Relaxed crystal structures

RbPd5Sb3 (Cmcm), relaxed in r2SCAN:
{"group": "Cmcm", "cell": {"a": 4.171, "b": 13.944, "c": 13.483}, "sites": [["Rb", "4c", 0, 0.1654, 0.25], ["Pd", "4a", 0, 0, 0], ["Pd", "8f", 0, 0.193, 0.5651], ["Pd", "8f", 0, 0.4514, 0.1437], ["Sb", "4c", 0, 0.8886, 0.25], ["Sb", "8f", 0, 0.3788, 0.5401]]}

Y3Pd8Sb4 (Fm-3m), relaxed in r2SCAN:
{"group": "Fm-3m", "cell": {"a": 13.193}, "sites": [["Y", "24e", 0.2258, 0, 0], ["Pd", "32f", 0.1681, 0.1681, 0.1681], ["Pd", "32f", 0.3813, 0.3813, 0.3813], ["Sb", "4a", 0, 0, 0], ["Sb", "4b", 0.5, 0.5, 0.5], ["Sb", "24d", 0, 0.25, 0.25]]}

Lu3Pd8Sb4 (Fm-3m), relaxed in r2SCAN:
{"group": "Fm-3m", "cell": {"a": 13.08}, "sites": [["Lu", "24e", 0.2259, 0, 0], ["Pd", "32f", 0.1655, 0.1655, 0.1655], ["Pd", "32f", 0.3815, 0.3815, 0.3815], ["Sb", "4a", 0, 0, 0], ["Sb", "4b", 0.5, 0.5, 0.5], ["Sb", "24d", 0, 0.25, 0.25]]}

La3Pd8Sb4 (Fm-3m), relaxed in r2SCAN:
{"group": "Fm-3m", "cell": {"a": 13.522}, "sites": [["La", "24e", 0.2281, 0, 0], ["Pd", "32f", 0.1717, 0.1717, 0.1717], ["Pd", "32f", 0.3796, 0.3796, 0.3796], ["Sb", "4a", 0, 0, 0], ["Sb", "4b", 0.5, 0.5, 0.5], ["Sb", "24d", 0, 0.25, 0.25]]}

Sm3Pd8Sb4 (Fm-3m), relaxed in r2SCAN:
{"group": "Fm-3m", "cell": {"a": 13.292}, "sites": [["Sm", "24e", 0.2265, 0, 0], ["Pd", "32f", 0.1694, 0.1694, 0.1694], ["Pd", "32f", 0.3809, 0.3809, 0.3809], ["Sb", "4a", 0, 0, 0], ["Sb", "4b", 0.5, 0.5, 0.5], ["Sb", "24d", 0, 0.25, 0.25]]}

Zr4Pd5Sb5 (I-4), relaxed in r2SCAN:
{"group": "I-4", "cell": {"a": 9.983, "c": 6.358}, "sites": [["Zr", "8g", 0.4002, 0.201, 0.0004], ["Pd", "8g", 0.2068, 0.1035, 0.2611], ["Pd", "2c", 0, 0.5, 0.25], ["Sb", "8g", 0.2899, 0.9056, -0.0029], ["Sb", "2b", 0, 0, 0.5]]}

Ti4Pd5Sb5 (I-4), relaxed in r2SCAN:
{"group": "I-4", "cell": {"a": 9.714, "c": 6.188}, "sites": [["Ti", "8g", 0.4001, 0.2011, 0.0016], ["Pd", "8g", 0.209, 0.1052, 0.2658], ["Pd", "2c", 0, 0.5, 0.25], ["Sb", "8g", 0.2902, 0.908, 0.9943], ["Sb", "2b", 0, 0, 0.5]]}

TiPdSb (F-43m), relaxed in r2SCAN:
{"group": "F-43m", "cell": {"a": 6.226}, "sites": [["Ti", "4a", 0, 0, 0], ["Pd", "4c", 0.25, 0.25, 0.25], ["Sb", "4b", 0.5, 0.5, 0.5]]}

Ti7Pd9Sb9 (C2), relaxed in r2SCAN:
{"group": "C2", "cell": {"a": 13.704, "b": 6.181, "c": 13.027, "beta": 108.09}, "sites": [["Ti", "2a", 0, 0.5, 0], ["Ti", "4c", 0.834, 0.002, 0.111], ["Ti", "4c", 0.0012, 0.5003, 0.3324], ["Ti", "4c", 0.3328, 0.4988, 0.4441], ["Pd", "4c", 0.1649, 0.7374, 0.0476], ["Pd", "4c", 0.9931, 0.264, 0.1627], ["Pd", "4c", 0.3421, 0.2672, 0.2807], ["Pd", "4c", 0.1677, 0.7341, 0.3967], ["Pd", "2b", 0, 0.2488, 0.5], ["Sb", "2a", 0, 0.0004, 0], ["Sb", "4c", 0.8251, 0.5007, 0.1165], ["Sb", "4c", 0.167, 0.5003, 0.2215], ["Sb", "4c", 0.0096, 0.0061, 0.3315], ["Sb", "4c", 0.33, -0.0053, 0.4349]]}

Ti7Pd9Sb9 (C2), relaxed in PBEsol:
{"group": "C2", "cell": {"a": 13.611, "b": 6.138, "c": 12.937, "beta": 108.1}, "sites": [["Ti", "2a", 0, 0.5, 0], ["Ti", "4c", 0.834, 0.0018, 0.1109], ["Ti", "4c", 0.0012, 0.5002, 0.3326], ["Ti", "4c", 0.3329, 0.4988, 0.4442], ["Pd", "4c", 0.165, 0.7377, 0.0479], ["Pd", "4c", 0.9935, 0.2634, 0.1629], ["Pd", "4c", 0.3418, 0.2669, 0.2808], ["Pd", "4c", 0.1676, 0.7343, 0.3963], ["Pd", "2b", 0, 0.2488, 0.5], ["Sb", "2a", 0, 0.0003, 0], ["Sb", "4c", 0.8251, 0.5005, 0.1166], ["Sb", "4c", 0.1669, 0.5002, 0.2215], ["Sb", "4c", 0.0097, 0.0059, 0.3313], ["Sb", "4c", 0.3297, -0.0053, 0.4348]]}

Ti7Pd9Sb9 (P-4n2), relaxed in r2SCAN:
{"group": "P-4n2", "cell": {"a": 13.028, "c": 6.179}, "sites": [["Ti", "8i", 0.1677, -0.0013, 0.2497], ["Ti", "4g", 0.1653, 0.6653, 0.25], ["Ti", "2d", 0, 0.5, 0.75], ["Pd", "2a", 0, 0, 0], ["Pd", "8i", 0.3349, 0.0063, 0.0129], ["Pd", "8i", 0.1579, 0.8325, 0.4832], ["Sb", "8i", 0.1712, 0.9904, 0.7557], ["Sb", "4g", 0.3329, 0.8329, 0.25], ["Sb", "4f", 0.3262, 0.1738, 0.25], ["Sb", "2c", 0, 0.5, 0.25]]}

Ti7Pd9Sb9 (C2), relaxed in r2SCAN:
{"group": "C2", "cell": {"a": 11.843, "b": 6.883, "c": 11.988, "beta": 90.01}, "sites": [["Ti", "2a", 0, 0, 0], ["Ti", "4c", 0.0006, 0.006, 0.3381], ["Ti", "4c", 0.2078, 0.6231, 0.6673], ["Ti", "4c", 0.2138, 0.6251, 0.9955], ["Pd", "2b", 0, 0.6787, 0.5], ["Pd", "4c", 0.0086, 0.6764, 0.8393], ["Pd", "4c", 0.1229, 0.2877, 0.5072], ["Pd", "4c", 0.1257, 0.2787, 0.1637], ["Pd", "4c", 0.126, 0.2959, 0.8301], ["Sb", "2a", 0, 0.4159, 0], ["Sb", "4c", 0.0097, 0.4294, 0.3327], ["Sb", "4c", 0.165, 0.9056, 0.1729], ["Sb", "4c", 0.1711, 0.9186, 0.4996], ["Sb", "4c", 0.1717, 0.9281, 0.8262]]}
